Relaxed point defects in Sm2Se2S (Pnma)

Each is one defect in a periodic cell, named by the atoms that it adds and removes. Nearby atoms may have rearranged, and its site needn't be the most stable one. Unless it was free, the lattice is the bulk crystal's, which may come from another functional.

One S vacancy (S11Se24Sm24, charge +2), relaxed in r2SCAN+rVV10:
59
Lattice="-11.0188 0 0 0 0 -11.0307 0 -12.2338 0" pbc="T T T"
Sm -8.87 -5.098 -10.901
Se -4.125 -9.182 -10.397
Se -4.162 -5.098 -10.386
Se -4.129 -1.011 -10.396
Se -0.448 -9.267 -9.659
Se -0.453 -0.939 -9.661
Se -0.546 -5.099 -9.646
S -8.558 -7.198 -8.998
S -8.559 -2.997 -8.999
Sm -5.647 -7.151 -8.936
Sm -5.645 -3.047 -8.936
Sm -5.373 -11.217 -8.807
S -3.037 -7.182 -7.675
Sm -0.097 -7.159 -7.653
S -3.038 -3.016 -7.674
Sm -0.096 -3.038 -7.652
S -2.991 -11.217 -7.598
Sm -0.276 -11.216 -7.518
Se -6.156 -9.22 -6.901
Se -6.106 -5.097 -6.909
Se -6.154 -0.978 -6.9
Se -9.642 -9.257 -6.191
Se -9.653 -5.1 -6.2
Se -9.642 -0.943 -6.192
Sm -3.383 -5.098 -5.749
Sm -3.413 -9.144 -5.628
Sm -3.413 -1.055 -5.629
Sm -7.646 -7.123 -5.287
Sm -7.646 -3.076 -5.283
Sm -7.643 -11.215 -5.146
Se -1.318 -7.136 -4.954
Se -1.317 -3.063 -4.954
Se -1.399 -11.216 -4.846
Se -4.956 -7.154 -4.114
Se -4.958 -3.044 -4.113
Se -4.967 -11.217 -4.023
Sm -10.934 -9.17 -3.481
Sm -10.891 -5.102 -3.517
Sm -10.931 -1.032 -3.484
S -7.989 -5.1 -3.345
S -8.025 -9.153 -3.231
S -8.026 -1.043 -3.231
S -2.491 -9.143 -2.177
S -2.489 -1.062 -2.175
Sm -5.299 -5.097 -2.092
S -2.457 -5.103 -2.146
Sm -5.368 -9.175 -2.023
Sm -5.369 -1.021 -2.022
Se -10.465 -11.216 -1.472
Se -10.505 -7.086 -1.463
Se -10.505 -3.111 -1.464
Se -6.773 -7.095 -0.629
Se -6.772 -3.106 -0.628
Se -6.981 -11.218 -0.232
Sm -2.095 -11.216 -0.249
Sm -2.123 -7.124 -0.153
Sm -2.124 -3.071 -0.152
Sm -8.911 -9.012 -0.139
Sm -8.913 -1.186 -0.139

One Se vacancy (S12Se23Sm24, charge +2), relaxed in r2SCAN+rVV10:
59
Lattice="-11.0188 0 0 0 0 -11.0307 0 -12.2338 0" pbc="T T T"
Sm -8.885 -9.149 -10.834
Sm -8.883 -1.047 -10.833
Sm -8.889 -5.098 -10.692
Se -4.106 -9.227 -10.428
Se -4.154 -5.096 -10.423
Se -4.105 -0.966 -10.426
Se -0.615 -9.176 -9.735
Se -0.625 -5.099 -9.665
Se -0.614 -1.021 -9.734
Sm -5.675 -11.217 -9
S -8.461 -11.209 -8.899
Sm -5.583 -7.152 -8.924
Sm -5.586 -3.045 -8.926
S -8.549 -7.194 -8.788
S -8.547 -2.992 -8.785
Sm -11.003 -11.215 -7.837
Sm -0.216 -7.166 -7.619
S -3.072 -7.147 -7.573
S -3.072 -3.047 -7.579
Sm -0.22 -3.03 -7.615
Se -6.03 -9.221 -6.922
Se -6.068 -5.096 -6.941
Se -6.031 -0.972 -6.92
S -2.487 -11.213 -6.82
Se -9.751 -5.097 -6.212
Se -9.838 -9.275 -6.092
Se -9.844 -0.917 -6.086
Sm -3.383 -5.095 -5.602
Sm -3.429 -9.049 -5.494
Sm -7.696 -7.134 -5.475
Sm -7.7 -3.06 -5.478
Sm -3.431 -1.146 -5.499
Sm -7.66 -11.212 -5.344
Se -1.296 -7.117 -4.882
Se -1.302 -3.071 -4.883
Se -4.969 -11.218 -4.071
Se -5.048 -7.095 -4.096
Se -5.053 -3.1 -4.099
Sm -10.83 -5.093 -3.471
S -8 -5.098 -3.488
Sm -10.804 -9.067 -3.355
S -7.987 -9.134 -3.408
Sm -10.803 -1.137 -3.351
S -7.984 -1.061 -3.411
S -2.477 -9.236 -2.387
S -2.478 -0.968 -2.382
S -2.509 -5.099 -2.245
Sm -5.445 -9.166 -2.086
Sm -5.454 -5.095 -2.067
Sm -5.446 -1.028 -2.084
Se -10.428 -11.214 -1.502
Se -10.413 -7.091 -1.383
Se -10.413 -3.099 -1.375
Se -6.882 -11.216 -0.642
Se -6.861 -7.134 -0.569
Se -6.862 -3.065 -0.569
Sm -2.113 -11.215 -0.403
Sm -2.134 -7.116 -0.303
Sm -2.136 -3.079 -0.299

One Sm vacancy (S12Se24Sm23, charge -3), relaxed in r2SCAN+rVV10:
59
Lattice="-11.0188 0 0 0 0 -11.0307 0 -12.2338 0" pbc="T T T"
Sm -8.864 -5.097 -10.99
Se -4.231 -9.196 -10.408
Se -4.18 -5.097 -10.369
Se -4.23 -0.994 -10.406
Se -0.529 -9.188 -9.645
Se -0.536 -5.101 -9.641
Se -0.527 -1.009 -9.645
S -8.583 -11.21 -9.083
S -8.571 -7.123 -9.022
S -8.573 -3.07 -9.021
Sm -5.68 -7.15 -8.891
Sm -5.681 -3.052 -8.893
Sm -5.748 -11.216 -8.841
S -3.019 -11.214 -7.704
S -2.998 -7.131 -7.715
S -2.997 -3.066 -7.715
Sm -10.987 -11.214 -7.579
Sm -0.081 -7.146 -7.6
Sm -0.081 -3.048 -7.6
Se -6.103 -9.138 -6.904
Se -6.121 -5.098 -6.865
Se -6.1 -1.059 -6.907
Se -9.636 -9.129 -6.159
Se -9.637 -1.067 -6.16
Se -9.637 -5.099 -6.119
Sm -3.413 -9.209 -5.744
Sm -3.381 -5.097 -5.746
Sm -3.414 -0.985 -5.742
Sm -7.644 -7.229 -5.197
Sm -7.643 -2.965 -5.201
Se -1.306 -11.213 -4.931
Se -1.362 -7.127 -4.903
Se -1.361 -3.066 -4.904
Se -4.948 -11.215 -4.149
Se -4.91 -7.136 -4.122
Se -4.908 -3.059 -4.121
Sm -10.838 -9.189 -3.481
Sm -10.837 -1.008 -3.482
Sm -10.915 -5.099 -3.436
S -8.004 -5.096 -3.274
S -8.094 -8.984 -3.085
S -8.093 -1.212 -3.086
Sm -5.358 -9.21 -2.137
S -2.446 -9.163 -2.092
Sm -5.318 -5.097 -2.065
S -2.483 -5.099 -2.09
Sm -5.356 -0.984 -2.135
S -2.448 -1.04 -2.091
Se -10.512 -11.214 -1.43
Se -10.555 -7.108 -1.402
Se -10.553 -3.083 -1.402
Se -6.787 -11.216 -0.643
Se -6.75 -7.108 -0.597
Se -6.75 -3.088 -0.596
Sm -2.16 -11.214 -0.106
Sm -2.169 -7.152 -0.081
Sm -2.166 -3.043 -0.077
Sm -8.854 -9.146 -0.043
Sm -8.853 -1.047 -0.04

One interstitial S atom (S13Se24Sm24, charge -2), relaxed in r2SCAN+rVV10:
61
Lattice="-11.0188 0 0 0 0 -11.0307 0 -12.2338 0" pbc="T T T"
Sm -9.06 -9.169 -10.809
Sm -8.898 -5.069 -10.713
Sm -8.898 -1.049 -10.706
Se -4.1 -1.053 -10.451
Se -3.802 -9.176 -10.394
Se -4.103 -5.073 -10.45
S -6.628 -9.189 -10.114
Se -0.635 -5.085 -9.656
Se -0.633 -1.039 -9.655
Se -0.622 -9.18 -9.602
Sm -5.518 -11.217 -8.95
Sm -5.534 -7.147 -8.952
Sm -5.573 -3.064 -8.946
S -8.656 -11.324 -8.801
S -8.655 -7.025 -8.804
S -8.505 -3.061 -8.736
Sm -0.175 -11.218 -7.612
Sm -0.177 -7.136 -7.613
S -3.053 -3.06 -7.559
Sm -0.212 -3.059 -7.605
S -3.045 -11.212 -7.516
S -3.047 -7.143 -7.518
Se -6.03 -5.114 -6.935
Se -6.028 -1.008 -6.936
Se -6.005 -9.178 -6.806
Se -9.754 -5.095 -6.168
Se -9.755 -1.031 -6.173
Se -9.701 -9.179 -6.147
Sm -3.361 -5.124 -5.562
Sm -7.692 -3.059 -5.561
Sm -3.359 -1 -5.558
Sm -3.365 -9.179 -5.456
Sm -7.642 -11.224 -5.431
Sm -7.64 -7.133 -5.422
Se -1.265 -11.228 -4.867
Se -1.266 -7.123 -4.867
Se -1.3 -3.059 -4.882
Se -5.004 -3.064 -4.209
Se -4.999 -11.196 -4.026
Se -4.994 -7.164 -4.023
S -7.958 -1.098 -3.552
Sm -10.803 -5.075 -3.452
S -7.952 -5.029 -3.55
Sm -10.802 -1.046 -3.452
Sm -10.836 -9.18 -3.44
S -8.005 -9.183 -3.377
S -2.501 -9.181 -2.297
S -2.467 -5.067 -2.272
S -2.471 -1.057 -2.278
Sm -5.373 -5.035 -2.133
Sm -5.373 -1.094 -2.135
Sm -5.573 -9.181 -1.786
Se -10.417 -11.25 -1.418
Se -10.419 -7.1 -1.424
Se -10.404 -3.058 -1.39
Se -6.925 -11.561 -0.742
Se -6.929 -6.803 -0.74
Se -6.864 -3.064 -0.576
Sm -2.084 -11.229 -0.336
Sm -2.086 -7.127 -0.332
Sm -2.104 -3.061 -0.268

One interstitial Se atom (S12Se25Sm24, charge -2), relaxed in r2SCAN+rVV10:
61
Lattice="-11.0188 0 0 0 0 -11.0307 0 -12.2338 0" pbc="T T T"
Sm -9.167 -9.174 -10.862
Sm -8.894 -5.072 -10.723
Sm -8.895 -1.047 -10.713
Se -4.098 -5.056 -10.453
Se -4.096 -1.072 -10.455
Se -3.822 -9.175 -10.408
Se -6.68 -9.191 -10.031
Se -0.639 -5.087 -9.672
Se -0.636 -1.046 -9.665
Se -0.672 -9.18 -9.59
Sm -5.456 -11.28 -8.9
Sm -5.472 -7.084 -8.901
Sm -5.59 -3.066 -8.949
S -8.683 -11.347 -8.812
S -8.68 -7.002 -8.821
S -8.512 -3.061 -8.749
Sm -0.162 -11.225 -7.62
Sm -0.163 -7.128 -7.622
S -3.066 -3.059 -7.553
Sm -0.215 -3.066 -7.617
S -3.03 -11.215 -7.504
S -3.032 -7.141 -7.509
Se -6.03 -5.099 -6.912
Se -6.032 -1.026 -6.914
Se -5.988 -9.177 -6.78
Se -9.685 -9.178 -6.156
Se -9.745 -5.094 -6.166
Se -9.748 -1.038 -6.174
Sm -3.356 -5.116 -5.558
Sm -3.355 -1.01 -5.55
Sm -7.696 -3.063 -5.529
Sm -7.633 -11.22 -5.419
Sm -3.358 -9.177 -5.44
Sm -7.63 -7.139 -5.406
Se -1.26 -11.233 -4.873
Se -1.26 -7.118 -4.874
Se -1.3 -3.061 -4.893
Se -5.003 -3.065 -4.206
Se -4.99 -11.203 -4.034
Se -4.987 -7.155 -4.03
Sm -10.844 -9.179 -3.46
Sm -10.806 -5.068 -3.458
S -7.954 -5.038 -3.535
Sm -10.805 -1.056 -3.461
S -7.957 -1.089 -3.542
S -8.019 -9.183 -3.356
S -2.5 -9.184 -2.308
S -2.467 -5.067 -2.28
S -2.471 -1.06 -2.287
Sm -5.367 -5.036 -2.132
Sm -5.368 -1.09 -2.137
Sm -5.569 -9.181 -1.814
Se -10.433 -11.262 -1.441
Se -10.43 -7.091 -1.442
Se -10.4 -3.055 -1.395
Se -6.914 -11.558 -0.737
Se -6.914 -6.808 -0.738
Se -6.858 -3.063 -0.58
Sm -2.094 -11.234 -0.347
Sm -2.094 -7.123 -0.349
Sm -2.098 -3.062 -0.283

One interstitial Se atom (S12Se25Sm24, charge -1, atomic moments summing to 0.7 μB), loosely relaxed in r2SCAN+rVV10:
61
Lattice="-11.0188 0 0 0 0 -11.0307 0 -12.2338 0" pbc="T T T"
Sm -9.072 -9.18 -10.969
Sm -8.892 -5.09 -10.778
Sm -8.895 -1.033 -10.771
Se -3.98 -9.179 -10.481
Se -4.117 -5.055 -10.46
Se -4.114 -1.069 -10.465
Se -0.626 -9.181 -9.673
Se -0.635 -5.083 -9.701
Se -0.639 -1.048 -9.7
Se -6.881 -9.19 -9.511
Sm -5.411 -11.308 -8.855
Sm -5.428 -7.058 -8.855
Sm -5.607 -3.064 -8.944
S -8.688 -11.434 -8.807
S -8.679 -6.912 -8.812
S -8.52 -3.06 -8.801
Sm -0.162 -11.238 -7.644
Sm -0.159 -7.122 -7.645
S -3.057 -3.063 -7.561
Sm -0.2 -3.061 -7.638
S -3.003 -11.206 -7.521
S -3.005 -7.149 -7.526
Se -6.022 -5.077 -6.89
Se -6.025 -1.046 -6.891
Se -5.942 -9.179 -6.687
Se -9.683 -9.18 -6.207
Se -9.733 -5.08 -6.164
Se -9.734 -1.05 -6.168
Sm -3.302 -9.178 -5.459
Sm -3.342 -5.097 -5.547
Sm -7.681 -3.062 -5.477
Sm -3.339 -1.028 -5.544
Sm -7.653 -11.23 -5.432
Sm -7.648 -7.13 -5.426
Se -1.246 -11.24 -4.888
Se -1.247 -7.111 -4.89
Se -1.289 -3.06 -4.898
Se -4.978 -11.224 -4.066
Se -4.976 -7.136 -4.062
Se -4.995 -3.063 -4.147
Sm -10.838 -9.179 -3.496
Sm -10.818 -5.073 -3.455
S -7.967 -5.072 -3.487
Sm -10.813 -1.051 -3.458
S -7.965 -1.055 -3.492
S -8.015 -9.181 -3.391
S -2.504 -9.181 -2.336
S -2.494 -5.094 -2.289
S -2.499 -1.035 -2.296
Sm -5.417 -5.064 -2.108
Sm -5.415 -1.057 -2.11
Sm -5.478 -9.178 -2.028
Se -10.448 -11.25 -1.451
Se -10.446 -7.103 -1.453
Se -10.415 -3.056 -1.41
Se -6.869 -11.367 -0.662
Se -6.866 -7 -0.661
Se -6.86 -3.062 -0.596
Sm -2.114 -11.22 -0.336
Sm -2.114 -7.139 -0.334
Sm -2.115 -3.066 -0.316

One interstitial Sm atom (S12Se24Sm25, charge +3), loosely relaxed in r2SCAN+rVV10:
61
Lattice="-11.0188 0 0 0 0 -11.0307 0 -12.2338 0" pbc="T T T"
Sm -8.886 -9.193 -10.873
Sm -8.937 -5.069 -10.829
Sm -8.94 -1.08 -10.824
Se -4.363 -9.184 -10.714
Se -4.144 -5.145 -10.429
Se -4.135 -0.99 -10.425
Se -0.592 -9.192 -9.695
Se -0.627 -5.143 -9.694
Se -0.633 -1.011 -9.693
Sm -5.816 -11.357 -9.013
Sm -5.816 -7.023 -9.009
S -8.555 -7.161 -8.854
Sm -5.567 -3.07 -8.928
S -8.551 -11.215 -8.849
S -8.529 -3.072 -8.849
Sm -3.037 -9.188 -8.467
Sm -0.182 -3.073 -7.661
Sm -0.05 -11.317 -7.576
Sm -0.042 -7.063 -7.577
S -3.04 -3.069 -7.522
S -3.011 -11.468 -7.407
S -3.005 -6.889 -7.44
Se -5.805 -9.194 -7.013
Se -5.997 -5.096 -6.905
Se -5.994 -1.039 -6.906
Se -9.642 -9.194 -6.236
Se -9.654 -5.077 -6.194
Se -9.655 -1.075 -6.196
Sm -7.619 -11.259 -5.471
Sm -7.612 -7.125 -5.472
Sm -3.311 -5.012 -5.43
Sm -7.632 -3.07 -5.445
Sm -3.312 -1.141 -5.421
Sm -3.264 -9.2 -5.132
Se -1.207 -11.256 -4.867
Se -1.211 -7.129 -4.876
Se -1.188 -3.073 -4.891
Se -4.99 -11.267 -4.095
Se -4.984 -7.115 -4.098
Se -5.023 -3.077 -4.077
Sm -10.777 -9.192 -3.487
S -8.004 -9.19 -3.508
Sm -10.756 -5.106 -3.459
S -7.953 -5.131 -3.455
Sm -10.748 -1.047 -3.461
S -7.95 -1.017 -3.455
S -2.502 -9.192 -2.328
S -2.506 -5.049 -2.325
S -2.502 -1.108 -2.318
Sm -5.626 -9.187 -2.24
Sm -5.448 -5.088 -2.06
Sm -5.444 -1.054 -2.058
Se -10.406 -11.219 -1.417
Se -10.409 -7.166 -1.414
Se -10.44 -3.072 -1.402
Se -6.935 -11.247 -0.662
Se -6.937 -7.134 -0.663
Se -6.86 -3.07 -0.59
Sm -2.107 -11.325 -0.517
Sm -2.113 -7.048 -0.52
Sm -2.128 -3.078 -0.26

S in place of one Sm atom (S13Se24Sm23, charge +1), loosely relaxed in r2SCAN+rVV10:
60
Lattice="-11.0188 0 0 0 0 -11.0307 0 -12.2338 0" pbc="T T T"
Sm -8.88 -5.09 -10.721
Sm -8.93 -1.033 -10.681
Sm -8.921 -9.21 -10.616
Se -4.152 -5.087 -10.458
Se -4.146 -0.987 -10.469
Se -4.103 -9.203 -10.344
Se -0.599 -1.063 -9.672
Se -0.586 -9.2 -9.577
Se -0.573 -5.092 -9.594
Sm -5.72 -11.205 -9.082
Sm -5.58 -7.13 -8.99
Sm -5.563 -3.049 -8.994
S -8.414 -11.241 -8.756
S -8.474 -3.06 -8.764
S -8.504 -7.143 -8.721
Sm -0.239 -7.193 -7.585
S -3.05 -7.091 -7.637
Sm -0.201 -2.96 -7.579
S -2.956 -11.379 -7.525
S -3.038 -3.074 -7.538
Se -6.04 -9.186 -6.997
Se -5.964 -5.051 -6.963
Se -5.87 -1.009 -6.983
S -1.137 -10.524 -6.932
Se -9.779 -5.101 -6.185
Se -9.752 -1.008 -6.163
Se -9.565 -9.315 -5.888
Sm -7.609 -11.406 -5.651
Sm -3.409 -9.154 -5.714
Sm -7.623 -6.982 -5.661
Sm -3.337 -5.1 -5.567
Sm -7.689 -3.047 -5.516
Sm -3.339 -1.149 -5.453
Se -1.308 -7.183 -4.861
Se -1.267 -3.092 -4.821
Se -1.412 -11.257 -4.738
Se -5.023 -11.159 -4.126
Se -5.019 -7.197 -4.128
Se -5.003 -3.091 -4.101
S -8.342 -9.125 -3.965
S -7.945 -5.111 -3.532
S -7.894 -1.033 -3.499
Sm -10.804 -5.14 -3.425
Sm -10.699 -1.082 -3.44
Sm -0.04 -9.147 -3.222
S -2.435 -0.919 -2.294
S -2.469 -5.147 -2.206
S -2.491 -9.18 -2.07
Sm -5.428 -5.124 -2.105
Sm -5.427 -0.994 -2.112
Sm -5.234 -9.182 -2.008
Se -10.367 -11.222 -1.384
Se -10.355 -3.105 -1.4
Se -10.382 -7.144 -1.32
Se -6.924 -11.13 -0.752
Se -6.904 -7.23 -0.67
Se -6.866 -3.06 -0.624
Sm -2.058 -3.041 -0.292
Sm -2.014 -11.26 -0.115
Sm -2.078 -7.11 -0.127

S in place of one Sm atom (S13Se24Sm23, charge +3), loosely relaxed in r2SCAN+rVV10:
60
Lattice="-11.0188 0 0 0 0 -11.0307 0 -12.2338 0" pbc="T T T"
Sm -1.995 -11.237 -11.017
Sm -8.872 -5.111 -10.705
Sm -8.907 -9.189 -10.621
Sm -8.931 -1.027 -10.595
Se -4.18 -5.092 -10.49
Se -4.125 -9.202 -10.369
Se -4.106 -0.996 -10.391
Se -0.555 -9.194 -9.551
Se -0.551 -5.119 -9.563
Se -0.542 -1.036 -9.502
Sm -5.716 -11.205 -9.138
Sm -5.586 -7.132 -9.053
Sm -5.561 -3.065 -9.043
S -8.402 -11.203 -8.723
S -8.486 -7.139 -8.722
S -8.461 -3.08 -8.707
S -2.915 -11.337 -7.613
S -3.031 -7.089 -7.65
S -3.025 -3.114 -7.599
Sm -0.208 -3.054 -7.575
Sm -0.244 -7.225 -7.539
S -1.103 -10.512 -6.97
Se -5.974 -9.145 -7.044
Se -5.91 -5.103 -7.009
Se -5.901 -1.02 -7.04
Se -9.787 -5.131 -6.166
Se -9.562 -9.289 -5.87
Se -9.575 -0.903 -5.9
Sm -7.474 -11.219 -5.782
Sm -3.392 -9.132 -5.726
Sm -7.598 -7.006 -5.656
Sm -7.615 -3.206 -5.689
Sm -3.341 -5.114 -5.574
Sm -3.377 -1.137 -5.588
Se -1.455 -11.22 -4.766
Se -1.317 -7.174 -4.817
Se -1.285 -3.06 -4.837
Se -5.032 -11.225 -4.127
Se -4.999 -7.204 -4.124
Se -5.028 -3.026 -4.123
S -8.316 -1.095 -3.991
S -8.334 -9.127 -3.948
S -7.922 -5.097 -3.57
Sm -10.799 -5.114 -3.401
Sm -0.047 -9.147 -3.196
Sm -0.003 -1.069 -3.243
S -2.449 -5.098 -2.165
Sm -5.433 -5.108 -2.137
S -2.49 -0.95 -2.138
Sm -5.235 -9.203 -2.03
S -2.485 -9.23 -2.034
Sm -5.26 -1.004 -2.025
Se -10.372 -11.232 -1.328
Se -10.385 -7.134 -1.305
Se -10.364 -3.08 -1.339
Se -6.949 -11.219 -0.824
Se -6.911 -7.234 -0.717
Se -6.907 -2.978 -0.7
Sm -2.044 -3.076 -0.152
Sm -2.085 -7.117 -0.131

S in place of one Sm atom (S13Se24Sm23, charge -1), loosely relaxed in r2SCAN+rVV10:
60
Lattice="-11.0188 0 0 0 0 -11.0307 0 -12.2338 0" pbc="T T T"
Sm -8.889 -5.106 -10.767
Sm -8.897 -9.212 -10.726
Sm -8.923 -1.018 -10.714
Se -4.165 -9.197 -10.411
Se -4.149 -5.096 -10.424
Se -4.144 -1.008 -10.448
Se -0.598 -9.214 -9.66
Se -0.6 -1.033 -9.671
Se -0.575 -5.114 -9.61
Sm -5.706 -11.212 -9.025
Sm -5.619 -7.142 -8.943
Sm -5.584 -3.062 -8.939
S -8.423 -11.219 -8.811
S -8.532 -7.155 -8.807
S -8.5 -3.066 -8.794
Sm -0.213 -7.277 -7.57
S -3.064 -7.114 -7.629
S -3.05 -3.065 -7.566
Sm -0.168 -2.972 -7.605
S -3.041 -11.337 -7.527
S -1.094 -10.447 -7.044
Se -6.046 -9.179 -6.939
Se -6.045 -5.098 -6.922
Se -5.963 -1.003 -6.932
Se -9.754 -5.131 -6.178
Se -9.736 -0.998 -6.164
Se -9.745 -9.257 -6.108
Sm -3.369 -9.153 -5.674
Sm -3.35 -5.109 -5.616
Sm -7.693 -11.247 -5.511
Sm -7.699 -3.048 -5.475
Sm -3.342 -1.1 -5.504
Sm -7.679 -7.153 -5.444
Se -1.281 -3.084 -4.861
Se -1.355 -11.203 -4.828
Se -1.316 -7.159 -4.848
Se -4.985 -11.216 -4.142
Se -4.973 -7.143 -4.121
Se -4.989 -3.087 -4.113
S -7.936 -9.176 -3.455
S -7.967 -5.105 -3.459
Sm -10.735 -1.074 -3.458
S -7.922 -1.033 -3.452
Sm -10.78 -9.146 -3.386
Sm -10.833 -5.123 -3.433
S -2.445 -0.963 -2.292
S -2.446 -9.192 -2.159
S -2.474 -5.107 -2.189
Sm -5.381 -9.192 -2.101
Sm -5.406 -5.107 -2.083
Sm -5.407 -1.01 -2.103
Se -10.392 -11.234 -1.417
Se -10.4 -7.134 -1.356
Se -10.379 -3.086 -1.413
Se -6.874 -11.221 -0.675
Se -6.859 -7.156 -0.605
Se -6.849 -3.059 -0.595
Sm -2.054 -11.234 -0.192
Sm -2.1 -7.152 -0.192
Sm -2.058 -3.049 -0.227

S in place of one Sm atom (S13Se24Sm23, charge -3), loosely relaxed in r2SCAN+rVV10:
60
Lattice="-11.0188 0 0 0 0 -11.0307 0 -12.2338 0" pbc="T T T"
Sm -8.856 -5.096 -11.017
Sm -8.867 -1.016 -11.007
Se -4.222 -9.163 -10.421
Se -4.173 -5.072 -10.418
Se -4.191 -0.998 -10.398
Se -0.522 -5.135 -9.697
Se -0.51 -9.173 -9.639
Se -0.529 -1.047 -9.64
S -8.562 -11.19 -9.079
S -8.556 -7.113 -9.023
S -8.54 -3.119 -9.019
Sm -5.68 -3.04 -8.966
Sm -5.73 -11.194 -8.871
Sm -5.666 -7.128 -8.906
S -2.994 -11.203 -7.762
S -2.984 -7.101 -7.715
S -3.021 -3.087 -7.731
Sm -10.971 -11.248 -7.59
Sm -0.079 -7.173 -7.602
Sm -0.158 -3.134 -7.633
Se -6.095 -1.05 -6.956
Se -6.077 -9.129 -6.929
Se -6.079 -5.08 -6.895
Se -9.697 -1.202 -6.295
Se -9.592 -9.154 -6.183
Se -9.652 -5.128 -6.155
Sm -3.39 -9.199 -5.766
Sm -3.409 -0.987 -5.788
Sm -3.346 -5.102 -5.718
Sm -7.649 -3.032 -5.42
Sm -7.623 -7.201 -5.246
Se -1.329 -11.214 -4.969
Se -1.315 -7.186 -4.897
Se -1.363 -3.065 -4.913
Se -4.92 -11.212 -4.16
Se -4.941 -3.016 -4.166
S -8.51 -11.61 -4.066
Se -4.889 -7.118 -4.148
Sm -10.719 -9.303 -3.487
Sm -10.902 -5.105 -3.465
Sm -10.822 -0.947 -3.532
S -7.982 -5.011 -3.353
S -8.034 -8.713 -3.055
S -8.086 -1.146 -3.095
Sm -5.316 -9.185 -2.153
S -2.418 -9.189 -2.099
Sm -5.324 -5.062 -2.114
S -2.481 -5.092 -2.145
Sm -5.202 -0.951 -2.117
S -2.412 -1.014 -2.093
Se -10.543 -7.115 -1.432
Se -10.513 -3.07 -1.442
Se -10.534 -11.224 -1.323
Se -6.773 -11.206 -0.68
Se -6.772 -3.011 -0.697
Se -6.72 -7.061 -0.592
Sm -2.151 -7.156 -0.125
Sm -2.128 -3.052 -0.111
Sm -2.148 -11.198 -0.045
Sm -8.837 -9.118 -0.039

S in place of one Sm atom (S13Se24Sm23, charge -2, atomic moments summing to 0.7 μB), loosely relaxed in r2SCAN+rVV10:
60
Lattice="-11.0188 0 0 0 0 -11.0307 0 -12.2338 0" pbc="T T T"
Sm -8.855 -5.098 -11.006
Sm -8.867 -0.999 -10.971
Se -4.204 -9.169 -10.412
Se -4.19 -5.079 -10.427
Se -4.177 -1.003 -10.39
Se -0.519 -5.121 -9.684
Se -0.504 -9.176 -9.633
Se -0.518 -1.037 -9.616
S -8.562 -11.189 -9.047
S -8.551 -7.11 -9.021
S -8.54 -3.109 -9.004
Sm -5.676 -3.042 -8.98
Sm -5.72 -11.197 -8.859
Sm -5.669 -7.142 -8.935
S -2.991 -11.204 -7.764
S -2.99 -7.098 -7.728
S -3.012 -3.096 -7.74
Sm -10.983 -11.227 -7.584
Sm -0.091 -7.161 -7.607
Sm -0.145 -3.11 -7.624
Se -6.093 -1.061 -6.959
Se -6.087 -9.125 -6.927
Se -6.086 -5.102 -6.908
Se -9.612 -9.138 -6.154
Se -9.656 -5.129 -6.153
Se -9.662 -1.175 -6.222
Sm -3.402 -9.191 -5.784
Sm -3.414 -0.994 -5.801
Sm -3.361 -5.099 -5.728
Sm -7.623 -3.066 -5.44
Sm -7.626 -7.212 -5.27
Se -1.342 -11.218 -4.965
Se -1.34 -7.164 -4.902
Se -1.365 -3.052 -4.912
S -8.524 -11.528 -4.199
Se -4.924 -11.212 -4.161
Se -4.94 -3.018 -4.16
Se -4.906 -7.139 -4.142
Sm -10.807 -9.272 -3.478
Sm -10.912 -5.096 -3.461
Sm -10.855 -0.944 -3.501
S -7.982 -5.046 -3.364
S -8.051 -1.026 -3.15
S -8.041 -8.927 -3.048
Sm -5.281 -9.205 -2.13
S -2.411 -9.195 -2.086
Sm -5.329 -5.069 -2.12
S -2.473 -5.087 -2.131
S -2.398 -1.01 -2.079
Sm -5.18 -0.947 -2.113
Se -10.521 -7.118 -1.439
Se -10.486 -3.053 -1.443
Se -10.521 -11.219 -1.338
Se -6.789 -2.989 -0.727
Se -6.756 -11.219 -0.644
Se -6.748 -7.095 -0.648
Sm -2.143 -7.148 -0.123
Sm -2.121 -3.05 -0.108
Sm -2.139 -11.2 -0.031
Sm -8.836 -9.14 -0.014

Se in place of one Sm atom (S12Se25Sm23, charge +1), loosely relaxed in r2SCAN+rVV10:
60
Lattice="-11.0188 0 0 0 0 -11.0307 0 -12.2338 0" pbc="T T T"
Sm -8.894 -5.104 -10.889
Sm -8.907 -9.206 -10.808
Sm -8.905 -1.003 -10.806
Se -4.251 -5.105 -10.478
Se -4.167 -9.173 -10.357
Se -4.167 -1.037 -10.357
Se -0.541 -5.105 -9.681
Se -0.55 -9.179 -9.6
Se -0.547 -1.036 -9.601
Sm -5.676 -7.147 -8.986
Sm -5.68 -3.07 -8.993
S -8.583 -11.217 -8.916
Sm -5.694 -11.226 -8.894
S -8.552 -7.112 -8.897
S -8.549 -3.093 -8.89
S -3.009 -11.22 -7.766
S -3.036 -7.072 -7.756
S -3.035 -3.143 -7.755
Sm -0.15 -7.136 -7.591
Sm -0.151 -3.075 -7.586
Sm -0.052 -11.224 -7.525
Se -6.12 -9.163 -6.942
Se -6.085 -5.106 -6.939
Se -6.124 -1.046 -6.945
Se -9.737 -9.138 -6.066
Se -9.725 -5.108 -6.146
Se -9.741 -1.078 -6.071
Sm -3.425 -9.106 -5.896
Sm -3.429 -1.103 -5.907
Sm -3.407 -5.104 -5.691
Sm -7.654 -7.137 -5.469
Sm -7.656 -3.073 -5.479
Se -1.522 -11.219 -4.88
Se -1.408 -7.13 -4.898
Se -1.411 -3.077 -4.896
Se -7.36 -11.222 -4.654
Se -4.904 -11.224 -4.171
Se -4.973 -3.026 -4.152
Se -4.971 -7.181 -4.146
S -7.834 -9.391 -3.382
Sm -0.013 -9.209 -3.442
Sm -10.915 -5.103 -3.444
S -7.994 -5.103 -3.438
Sm -0.015 -1.001 -3.443
S -7.842 -0.813 -3.388
Sm -5.405 -5.1 -2.162
S -2.475 -9.22 -2.078
S -2.476 -5.105 -2.129
S -2.473 -0.997 -2.077
Sm -5.263 -9.16 -1.996
Sm -5.264 -1.047 -1.995
Se -10.425 -7.187 -1.457
Se -10.422 -3.016 -1.455
Se -10.447 -11.22 -1.419
Se -6.884 -7.192 -0.715
Se -6.883 -3.016 -0.713
Se -6.79 -11.225 -0.608
Sm -2.127 -7.129 -0.133
Sm -2.128 -3.079 -0.132
Sm -2.114 -11.224 -0.033
